Relaxed structures from a DFT study of CeO2 (Fm-3m); fluorite-type structure, in tension along [111]

They can include metastable forms, forms that only their symmetry keeps from distorting, and reference structures, such as a clean host or a free molecule. Many lattices were held, and may come from another functional.

The crystal (CeO2), relaxed in r2SCAN with its tensile strain held at 1% and its other strains free:
{"group": "R-3m", "cell": {"a": 3.833, "c": 9.516}, "sites": [["Ce", "3a", 0, 0, 0], ["O", "6c", 0, 0, 0.2498]]}

The crystal (CeO2), relaxed in r2SCAN with its tensile strain held at 2.5% and its other strains free:
{"group": "R-3m", "cell": {"a": 3.813, "c": 9.658}, "sites": [["Ce", "3a", 0, 0, 0], ["O", "6c", 0, 0, 0.2497]]}

The crystal (CeO2), relaxed in r2SCAN with its tensile strain held at 5% and its other strains free:
{"group": "R-3m", "cell": {"a": 3.784, "c": 9.893}, "sites": [["Ce", "3a", 0, 0, 0], ["O", "6c", 0, 0, 0.2498]]}

The crystal (CeO2), relaxed in r2SCAN with its tensile strain held at 7.5% and its other strains free:
{"group": "R-3m", "cell": {"a": 3.759, "c": 10.129}, "sites": [["Ce", "3a", 0, 0, 0], ["O", "6c", 0, 0, 0.2503]]}

The crystal (CeO2), relaxed in r2SCAN with its tensile strain held at 10% and its other strains free:
{"group": "R-3m", "cell": {"a": 3.737, "c": 10.364}, "sites": [["Ce", "3a", 0, 0, 0], ["O", "6c", 0, 0, 0.251]]}

The crystal (CeO2), relaxed in r2SCAN with its tensile strain held at 12.5% and its other strains free:
{"group": "R-3m", "cell": {"a": 3.718, "c": 10.6}, "sites": [["Ce", "3a", 0, 0, 0], ["O", "6c", 0, 0, 0.2519]]}

The crystal (CeO2), relaxed in r2SCAN with its tensile strain held at 17.5% and its other strains free:
{"group": "R-3m", "cell": {"a": 3.688, "c": 11.071}, "sites": [["Ce", "3a", 0, 0, 0], ["O", "6c", 0, 0, 0.2542]]}

The crystal (CeO2), relaxed in r2SCAN with its tensile strain held at 20% and its other strains free:
{"group": "R-3m", "cell": {"a": 3.676, "c": 11.307}, "sites": [["Ce", "3a", 0, 0, 0], ["O", "6c", 0, 0, 0.2553]]}

The crystal (CeO2), relaxed in r2SCAN with its tensile strain held at 15% and its other strains free:
{"group": "R-3m", "cell": {"a": 3.702, "c": 10.836}, "sites": [["Ce", "3a", 0, 0, 0], ["O", "6c", 0, 0, 0.2529]]}

The crystal (CeO2), relaxed in PBEsol with its tensile strain held at 1% and its other strains free:
{"group": "R-3m", "cell": {"a": 3.806, "c": 9.448}, "sites": [["Ce", "3a", 0, 0, 0], ["O", "6c", 0, 0, 0.2497]]}

The crystal (CeO2), relaxed in PBEsol with its tensile strain held at 2.5% and its other strains free:
{"group": "R-3m", "cell": {"a": 3.787, "c": 9.588}, "sites": [["Ce", "3a", 0, 0, 0], ["O", "6c", 0, 0, 0.2496]]}

The crystal (CeO2), relaxed in PBEsol with its tensile strain held at 5% and its other strains free:
{"group": "R-3m", "cell": {"a": 3.758, "c": 9.822}, "sites": [["Ce", "3a", 0, 0, 0], ["O", "6c", 0, 0, 0.2496]]}

The crystal (CeO2), relaxed in PBEsol with its tensile strain held at 7.5% and its other strains free:
{"group": "R-3m", "cell": {"a": 3.734, "c": 10.056}, "sites": [["Ce", "3a", 0, 0, 0], ["O", "6c", 0, 0, 0.25]]}

The crystal (CeO2), relaxed in PBEsol with its tensile strain held at 10% and its other strains free:
{"group": "R-3m", "cell": {"a": 3.712, "c": 10.29}, "sites": [["Ce", "3a", 0, 0, 0], ["O", "6c", 0, 0, 0.2507]]}

The crystal (CeO2), relaxed in PBEsol with its tensile strain held at 12.5% and its other strains free:
{"group": "R-3m", "cell": {"a": 3.694, "c": 10.524}, "sites": [["Ce", "3a", 0, 0, 0], ["O", "6c", 0, 0, 0.2516]]}

The crystal (CeO2), relaxed in PBEsol with its tensile strain held at 17.5% and its other strains free:
{"group": "R-3m", "cell": {"a": 3.665, "c": 10.992}, "sites": [["Ce", "3a", 0, 0, 0], ["O", "6c", 0, 0, 0.254]]}

The crystal (CeO2), relaxed in PBEsol with its tensile strain held at 20% and its other strains free:
{"group": "R-3m", "cell": {"a": 3.652, "c": 11.225}, "sites": [["Ce", "3a", 0, 0, 0], ["O", "6c", 0, 0, 0.2553]]}

The crystal (CeO2), relaxed in PBEsol with its tensile strain held at 15% and its other strains free:
{"group": "R-3m", "cell": {"a": 3.678, "c": 10.758}, "sites": [["Ce", "3a", 0, 0, 0], ["O", "6c", 0, 0, 0.2527]]}

The crystal (CeO2), relaxed in RPBE with its tensile strain held at 1% and its other strains free:
{"group": "R-3m", "cell": {"a": 3.881, "c": 9.637}, "sites": [["Ce", "3a", 0, 0, 0], ["O", "6c", 0, 0, 0.25]]}

The crystal (CeO2), relaxed in RPBE with its tensile strain held at 2.5% and its other strains free:
{"group": "R-3m", "cell": {"a": 3.86, "c": 9.78}, "sites": [["Ce", "3a", 0, 0, 0], ["O", "6c", 0, 0, 0.2501]]}

The crystal (CeO2), relaxed in RPBE with its tensile strain held at 5% and its other strains free:
{"group": "R-3m", "cell": {"a": 3.83, "c": 10.019}, "sites": [["Ce", "3a", 0, 0, 0], ["O", "6c", 0, 0, 0.2505]]}

The crystal (CeO2), relaxed in RPBE with its tensile strain held at 7.5% and its other strains free:
{"group": "R-3m", "cell": {"a": 3.804, "c": 10.257}, "sites": [["Ce", "3a", 0, 0, 0], ["O", "6c", 0, 0, 0.2512]]}

The crystal (CeO2), relaxed in RPBE with its tensile strain held at 10% and its other strains free:
{"group": "R-3m", "cell": {"a": 3.782, "c": 10.496}, "sites": [["Ce", "3a", 0, 0, 0], ["O", "6c", 0, 0, 0.2521]]}

The crystal (CeO2), relaxed in RPBE with its tensile strain held at 15% and its other strains free:
{"group": "R-3m", "cell": {"a": 3.746, "c": 10.973}, "sites": [["Ce", "3a", 0, 0, 0], ["O", "6c", 0, 0, 0.2544]]}

The crystal (CeO2), relaxed in RPBE with its tensile strain held at 12.5% and its other strains free:
{"group": "R-3m", "cell": {"a": 3.763, "c": 10.734}, "sites": [["Ce", "3a", 0, 0, 0], ["O", "6c", 0, 0, 0.2532]]}
